Relaxed structures from a DFT study of gaseous Pt(OAc); name: (acetato)platinum

They can include metastable forms and fragments. An ion may have rearranged or come apart. Learned potentials proposed many of the starting structures.

The neutral form of Pt(OAc) (2 C, 3 H, 2 O and 1 Pt atoms, doublet), relaxed in ωB97X-D3(BJ):
8
pbc="F F F"
Pt -1.703 -0.27 2.352
O -1.48 0.222 0.265
C -0.246 -0.061 0.325
C 0.635 0.099 -0.878
O 0.235 -0.459 1.429
H 1.466 -0.603 -0.83
H 0.055 -0.043 -1.789
H 1.037 1.115 -0.875

The cation of Pt(OAc) (2 C, 3 H, 2 O and 1 Pt atoms, charge +1, singlet), relaxed in ωB97X-D3(BJ):
8
pbc="F F F"
Pt -1.613 -0.271 2.231
O -1.49 0.212 0.336
C -0.23 -0.058 0.307
C 0.629 0.101 -0.872
O 0.178 -0.466 1.46
H 1.469 -0.592 -0.813
H 0.043 -0.054 -1.779
H 1.013 1.127 -0.871

The anion of Pt(OAc) (2 C, 3 H, 2 O and 1 Pt atoms, charge -1, singlet), relaxed in ωB97X-D3(BJ):
8
pbc="F F F"
Pt 2.446 -0.701 0.003
O -0.684 1.83 -0.477
C 0.003 0.838 -0.243
C -0.66 -0.464 0.189
O 1.296 0.85 -0.35
H -0.254 -0.776 1.153
H -1.741 -0.324 0.247
H -0.406 -1.253 -0.522
